Relaxed structures: Pm-3m Sr3SnO(100) on P63/mmc Ti2AlC(0001)

3 cells of Sr3SnO(100) on 10 of Ti2AlC(0001), with [010] along [1-100]; the film is strained by +3.0% and −0.9% in the plane and −0.4% along its normal. The learned potential PET-MAD placed the film on the substrate, for up to three pairs of terminations. DFT then relaxed up to 6 Å on each side of the interface, with the rest of the substrate held and the rest of the film rigid, and the same atoms of each slab alone.

The interface (20 Al, 20 C, 9 O, 9 Sn, 27 Sr and 40 Ti atoms), relaxed in r2SCAN+rVV10:
125
Lattice="0 5.2862 0 -15.26 0 0 0 0 40.32" pbc="T T F"
Al -15.254 1.76 6.754
Al -12.202 1.76 6.754
Al -9.15 1.76 6.754
Al -6.098 1.76 6.754
Al -3.046 1.76 6.754
Al -13.728 4.403 6.754
Al -10.676 4.403 6.754
Al -7.624 4.403 6.754
Al -4.572 4.403 6.754
Al -1.52 4.403 6.754
Ti -13.733 0.881 8.987
Ti -10.681 0.881 8.987
Ti -7.629 0.881 8.987
Ti -4.577 0.881 8.987
Ti -1.525 0.881 8.987
Ti -12.207 3.524 8.987
Ti -9.155 3.524 8.987
Ti -6.103 3.524 8.987
Ti -3.051 3.524 8.987
Ti 0.001 3.524 8.987
C -13.733 2.642 10.15
C -10.681 2.642 10.15
C -7.629 2.642 10.15
C -4.577 2.642 10.15
C -1.525 2.642 10.15
C -12.207 5.285 10.15
C -9.155 5.285 10.15
C -6.103 5.285 10.15
C -3.051 5.285 10.15
C 0.001 5.285 10.15
Ti -12.207 1.762 11.296
Ti -9.155 1.762 11.296
Ti -6.103 1.762 11.296
Ti -3.051 1.762 11.296
Ti 0.001 1.762 11.296
Ti -13.733 4.405 11.296
Ti -10.681 4.405 11.296
Ti -7.629 4.405 11.296
Ti -4.577 4.405 11.296
Ti -1.525 4.405 11.296
Al -13.734 0.881 13.545
Al -10.682 0.881 13.545
Al -7.63 0.881 13.545
Al -4.578 0.881 13.545
Al -1.526 0.881 13.545
Al -12.208 3.524 13.545
Al -9.156 3.524 13.545
Al -6.104 3.524 13.545
Al -3.052 3.524 13.545
Al 0 3.524 13.545
Ti -15.258 1.774 15.803
Ti -12.195 1.767 15.801
Ti -9.155 1.765 15.81
Ti -6.092 1.769 15.811
Ti -3.049 1.772 15.813
Ti -13.724 4.399 15.804
Ti -10.674 4.416 15.821
Ti -7.625 4.389 15.818
Ti -4.571 4.417 15.823
Ti -1.526 4.405 15.815
C -13.72 2.64 16.947
C -12.198 0.015 16.985
C -3.046 0.023 17
C -7.626 2.625 16.958
C -10.674 2.654 16.98
C -4.574 2.659 16.982
C -1.522 2.651 16.973
C -15.256 5.279 16.953
C -9.161 5.285 16.987
C -6.088 5.285 16.978
Ti -13.739 0.882 18.049
Ti -7.619 0.859 18.049
Ti -10.688 0.905 18.139
Ti -4.568 0.91 18.13
Ti -1.501 0.893 18.081
Ti -15.24 3.508 18.096
Ti -12.19 3.528 18.066
Ti -9.151 3.516 18.102
Ti -6.103 3.514 18.106
Ti -3.058 3.54 18.071
Sn -10.312 4.692 20.662
Sn -5.189 4.758 20.665
Sn -0.192 4.852 20.656
Sr -12.941 2.136 20.869
Sr -7.728 2.14 20.881
Sr -2.639 2.137 20.904
Sr -10.309 2.13 23.347
O -12.853 2.134 23.408
O -7.754 2.11 23.4
Sr -5.213 2.134 23.39
Sr -0.132 2.131 23.427
O -2.673 2.151 23.423
Sr -12.838 4.777 23.381
Sr -7.764 4.766 23.381
Sr -2.675 4.785 23.395
Sr -12.847 2.131 25.926
Sr -7.761 2.131 25.926
Sr -2.674 2.131 25.926
Sn -10.304 4.774 25.926
Sn -5.217 4.774 25.926
Sn -0.131 4.774 25.926
O -12.847 2.131 28.48
Sr -10.304 2.131 28.48
O -7.761 2.131 28.48
Sr -5.217 2.131 28.48
O -2.674 2.131 28.48
Sr -0.131 2.131 28.48
Sr -12.847 4.774 28.48
Sr -7.761 4.774 28.48
Sr -2.674 4.774 28.48
Sr -12.849 2.128 31.044
Sr -7.763 2.128 31.044
Sr -2.676 2.128 31.044
Sn -10.306 4.774 31.149
Sn -5.219 4.774 31.149
Sn -0.132 4.774 31.149
O -12.852 2.125 33.461
O -7.766 2.125 33.461
O -2.679 2.125 33.461
Sr -12.855 4.768 33.588
Sr -7.769 4.768 33.588
Sr -2.682 4.768 33.588
Sr -10.312 2.123 33.665
Sr -5.225 2.123 33.665
Sr -0.138 2.123 33.665

The strained slab of Pm-3m Sr3SnO(100) alone (9 O, 9 Sn and 27 Sr atoms), relaxed in r2SCAN+rVV10:
45
Lattice="0 5.2862 0 -15.26 0 0 0 0 26.88" pbc="T T F"
Sr -12.806 2.15 6.997
Sr -7.719 2.149 6.997
Sr -2.632 2.15 6.998
Sn -10.262 4.793 7.411
Sn -5.176 4.793 7.411
Sn -0.088 4.793 7.411
Sr -10.262 2.15 9.631
Sr -5.175 2.15 9.631
Sr -0.088 2.15 9.631
O -12.805 2.15 9.663
O -7.719 2.15 9.663
O -2.632 2.15 9.663
Sr -12.805 4.794 9.661
Sr -7.719 4.794 9.661
Sr -2.632 4.794 9.661
Sr -12.805 2.149 12.212
Sr -7.718 2.149 12.212
Sr -2.631 2.149 12.212
Sn -10.261 4.793 12.212
Sn -5.175 4.793 12.212
Sn -0.088 4.793 12.212
O -12.805 2.149 14.766
Sr -10.261 2.149 14.766
O -7.718 2.149 14.766
Sr -5.175 2.149 14.766
O -2.631 2.149 14.766
Sr -0.088 2.149 14.766
Sr -12.805 4.793 14.766
Sr -7.718 4.793 14.766
Sr -2.631 4.793 14.766
Sr -12.807 2.146 17.33
Sr -7.72 2.146 17.33
Sr -2.634 2.146 17.33
Sn -10.263 4.792 17.435
Sn -5.176 4.792 17.435
Sn -0.09 4.792 17.435
O -12.81 2.143 19.747
O -7.723 2.143 19.747
O -2.637 2.143 19.747
Sr -12.813 4.786 19.874
Sr -7.726 4.786 19.874
Sr -2.639 4.786 19.874
Sr -10.269 2.141 19.952
Sr -5.183 2.141 19.952
Sr -0.096 2.141 19.952

The interface (20 Al, 20 C, 9 O, 9 Sn, 27 Sr and 40 Ti atoms), relaxed in r2SCAN+rVV10:
125
Lattice="0 5.2862 0 -15.26 0 0 0 0 40.96" pbc="T T F"
Al -15.254 1.76 6.675
Al -12.202 1.76 6.675
Al -9.15 1.76 6.675
Al -6.098 1.76 6.675
Al -3.046 1.76 6.675
Al -13.728 4.403 6.675
Al -10.676 4.403 6.675
Al -7.624 4.403 6.675
Al -4.572 4.403 6.675
Al -1.52 4.403 6.675
Ti -13.733 0.881 8.908
Ti -10.681 0.881 8.908
Ti -7.629 0.881 8.908
Ti -4.577 0.881 8.908
Ti -1.525 0.881 8.908
Ti -12.207 3.524 8.908
Ti -9.155 3.524 8.908
Ti -6.103 3.524 8.908
Ti -3.051 3.524 8.908
Ti 0.001 3.524 8.908
C -13.733 2.642 10.071
C -10.681 2.642 10.071
C -7.629 2.642 10.071
C -4.577 2.642 10.071
C -1.525 2.642 10.071
C -12.207 5.285 10.071
C -9.155 5.285 10.071
C -6.103 5.285 10.071
C -3.051 5.285 10.071
C 0.001 5.285 10.071
Ti -12.207 1.762 11.217
Ti -9.155 1.762 11.217
Ti -6.103 1.762 11.217
Ti -3.051 1.762 11.217
Ti 0.001 1.762 11.217
Ti -13.733 4.405 11.217
Ti -10.681 4.405 11.217
Ti -7.629 4.405 11.217
Ti -4.577 4.405 11.217
Ti -1.525 4.405 11.217
Al -13.734 0.881 13.466
Al -10.682 0.881 13.466
Al -7.63 0.881 13.466
Al -4.578 0.881 13.466
Al -1.526 0.881 13.466
Al -12.208 3.524 13.466
Al -9.156 3.524 13.466
Al -6.104 3.524 13.466
Al -3.052 3.524 13.466
Al 0 3.524 13.466
Ti -12.188 1.766 15.734
Ti -9.175 1.766 15.734
Ti -6.093 1.765 15.718
Ti -3.051 1.763 15.746
Ti -0.011 1.765 15.718
Ti -13.727 4.42 15.718
Ti -7.637 4.419 15.718
Ti -4.567 4.413 15.74
Ti -1.536 4.412 15.741
Ti -10.681 4.407 15.752
C -12.197 0.004 16.904
C -9.166 0.005 16.905
C -6.099 0.008 16.891
C -3.051 0.003 16.922
C -0.005 0.007 16.891
C -13.731 2.649 16.856
C -10.682 2.642 16.926
C -7.632 2.648 16.858
C -4.575 2.643 16.898
C -1.527 2.644 16.899
Ti -13.727 0.894 17.971
Ti -7.636 0.894 17.974
Ti -4.579 0.885 18.041
Ti -1.524 0.885 18.044
Ti -15.239 3.523 17.98
Ti -12.24 3.52 18.027
Ti -9.124 3.52 18.029
Ti -6.122 3.523 17.978
Ti -10.682 0.88 18.091
Ti -3.052 3.514 18.055
Sr -13.236 0.886 21.311
Sr -8.161 0.886 21.314
Sr -3.068 0.877 21.348
Sr -10.698 3.53 21.333
Sr -5.607 3.537 21.354
Sr -0.53 3.536 21.353
O -10.698 0.872 21.618
O -5.597 0.856 21.637
O -0.541 0.857 21.636
Sr -10.699 0.881 23.962
Sr -5.622 0.881 23.971
Sr -0.514 0.881 23.97
Sn -13.239 3.52 23.966
Sn -8.158 3.52 23.967
Sn -3.068 3.518 23.972
Sr -13.242 0.878 26.531
O -10.698 0.878 26.531
Sr -8.155 0.878 26.531
O -5.612 0.878 26.531
Sr -3.068 0.878 26.531
O -0.525 0.878 26.531
Sr -10.698 3.521 26.531
Sr -5.612 3.521 26.531
Sr -0.525 3.521 26.531
Sr -10.698 0.878 29.084
Sr -5.612 0.878 29.084
Sr -0.525 0.878 29.084
Sn -13.242 3.521 29.084
Sn -8.155 3.521 29.084
Sn -3.068 3.521 29.084
Sr -10.704 3.524 31.648
Sr -5.617 3.524 31.648
Sr -0.53 3.524 31.648
Sr -13.245 0.882 31.67
O -10.703 0.875 31.7
Sr -8.159 0.882 31.67
O -5.616 0.875 31.7
Sr -3.072 0.882 31.67
O -0.529 0.875 31.7
Sn -13.248 3.523 34.005
Sn -8.161 3.523 34.005
Sn -3.075 3.523 34.005
Sr -10.704 0.877 34.362
Sr -5.617 0.877 34.362
Sr -0.53 0.877 34.362

The strained slab of Pm-3m Sr3SnO(100) alone (9 O, 9 Sn and 27 Sr atoms), relaxed in r2SCAN+rVV10:
45
Lattice="0 5.2862 0 -15.26 0 0 0 0 26.88" pbc="T T F"
Sr -13.242 0.882 6.899
Sr -8.157 0.882 6.902
Sr -3.069 0.882 6.91
Sr -10.7 3.526 7.035
Sr -5.614 3.53 7.032
Sr -0.523 3.529 7.033
O -10.699 0.878 7.142
O -5.613 0.873 7.143
O -0.524 0.874 7.143
Sn -13.241 3.524 9.505
Sn -8.155 3.524 9.504
Sn -3.068 3.523 9.503
Sr -10.699 0.881 9.565
Sr -5.614 0.882 9.565
Sr -0.522 0.882 9.565
Sr -13.239 0.883 12.125
O -10.696 0.883 12.125
Sr -8.153 0.883 12.125
O -5.609 0.883 12.125
Sr -3.066 0.883 12.125
O -0.523 0.883 12.125
Sr -10.696 3.526 12.125
Sr -5.609 3.526 12.125
Sr -0.523 3.526 12.125
Sr -10.696 0.883 14.679
Sr -5.609 0.883 14.679
Sr -0.523 0.883 14.679
Sn -13.239 3.526 14.679
Sn -8.153 3.526 14.679
Sn -3.066 3.526 14.679
Sr -10.701 3.529 17.242
Sr -5.615 3.529 17.242
Sr -0.528 3.529 17.242
Sr -13.243 0.887 17.265
O -10.701 0.88 17.294
Sr -8.156 0.887 17.265
O -5.614 0.88 17.294
Sr -3.07 0.887 17.265
O -0.527 0.88 17.294
Sn -13.246 3.528 19.599
Sn -8.159 3.528 19.599
Sn -3.072 3.528 19.599
Sr -10.701 0.881 19.957
Sr -5.615 0.881 19.957
Sr -0.528 0.881 19.957

The interface (20 Al, 20 C, 9 O, 9 Sn, 27 Sr and 40 Ti atoms), relaxed in r2SCAN+rVV10:
125
Lattice="0 5.2862 0 -15.26 0 0 0 0 40.32" pbc="T T F"
Ti -12.207 1.76 6.81
Ti -9.155 1.76 6.81
Ti -6.103 1.76 6.81
Ti -3.051 1.76 6.81
Ti 0.001 1.76 6.81
Ti -13.733 4.403 6.81
Ti -10.681 4.403 6.81
Ti -7.629 4.403 6.81
Ti -4.577 4.403 6.81
Ti -1.525 4.403 6.81
C -13.732 2.64 7.96
C -10.68 2.64 7.96
C -7.628 2.64 7.96
C -4.576 2.64 7.96
C -1.524 2.64 7.96
C -15.258 5.283 7.96
C -12.206 5.283 7.96
C -9.154 5.283 7.96
C -6.102 5.283 7.96
C -3.05 5.283 7.96
Ti -13.731 0.878 9.108
Ti -10.679 0.878 9.108
Ti -7.627 0.878 9.108
Ti -4.575 0.878 9.108
Ti -1.523 0.878 9.108
Ti -15.257 3.522 9.108
Ti -12.205 3.522 9.108
Ti -9.153 3.522 9.108
Ti -6.101 3.522 9.108
Ti -3.049 3.522 9.108
Al -12.208 1.762 11.367
Al -9.156 1.762 11.367
Al -6.104 1.762 11.367
Al -3.052 1.762 11.367
Al 0 1.762 11.367
Al -13.734 4.405 11.367
Al -10.682 4.405 11.367
Al -7.63 4.405 11.367
Al -4.578 4.405 11.367
Al -1.526 4.405 11.367
Ti -7.64 0.885 13.608
Ti -4.57 0.886 13.602
Ti -1.51 0.871 13.641
Ti -9.162 3.52 13.619
Ti -6.105 3.524 13.598
Ti -3.046 3.524 13.609
Ti -13.731 0.867 13.709
Ti -10.696 0.868 13.652
Ti -15.234 3.531 13.685
Ti -12.23 3.528 13.693
C -6.103 0.011 14.725
C -7.633 2.645 14.741
C -4.574 2.647 14.734
C -3.059 5.279 14.747
C -10.675 2.643 14.776
C -1.536 2.649 14.762
C -15.251 5.272 14.847
C -9.147 5.275 14.759
C -13.733 2.641 14.861
C -12.215 5.268 14.858
Ti -9.144 1.755 15.93
Ti -6.1 1.771 15.873
Ti -3.063 1.759 15.915
Ti -0.055 1.764 15.946
Ti -10.639 4.397 15.949
Ti -7.596 4.407 15.892
Ti -4.605 4.409 15.886
Ti -1.567 4.404 15.934
Ti -12.16 1.754 15.963
Ti -13.736 4.379 16.144
Al -9.009 3.48 17.988
Al -3.177 3.478 17.97
Al -7.586 0.948 18.12
Al -4.592 0.939 18.119
Al -13.773 1.438 18.106
Al -10.604 0.797 18.248
Al -1.575 0.843 18.217
Al -6.09 3.533 18.208
Al -11.775 3.341 18.27
Al -0.402 3.411 18.262
Sn -6.055 1.827 20.61
Sr -13.659 4.578 20.717
Sn -0.902 1.94 20.845
Sr -8.718 4.631 20.805
Sr -3.37 4.63 20.786
Sn -11.156 1.953 20.88
Sr -13.671 1.926 23.342
O -13.674 4.554 23.337
O -8.567 4.59 23.346
Sr -6.04 4.592 23.301
O -3.51 4.587 23.337
Sr -8.588 1.95 23.377
Sr -3.493 1.951 23.373
Sr -11.153 4.574 23.36
Sr -0.929 4.574 23.353
Sn -11.127 1.937 25.873
Sn -6.04 1.937 25.873
Sn -0.954 1.937 25.873
Sr -13.67 4.58 25.873
Sr -8.584 4.58 25.873
Sr -3.497 4.58 25.873
Sr -13.67 1.937 28.427
Sr -8.584 1.937 28.427
Sr -3.497 1.937 28.427
O -13.67 4.58 28.427
Sr -11.127 4.58 28.427
O -8.584 4.58 28.427
Sr -6.04 4.58 28.427
O -3.497 4.58 28.427
Sr -0.954 4.58 28.427
Sr -13.672 4.577 30.991
Sr -8.586 4.577 30.991
Sr -3.499 4.577 30.991
Sn -11.129 1.937 31.096
Sn -6.042 1.937 31.096
Sn -0.955 1.937 31.096
O -13.675 4.574 33.408
O -8.589 4.574 33.408
O -3.502 4.574 33.408
Sr -13.678 1.931 33.535
Sr -8.592 1.931 33.535
Sr -3.505 1.931 33.535
Sr -11.135 4.572 33.612
Sr -6.048 4.572 33.612
Sr -0.962 4.572 33.612
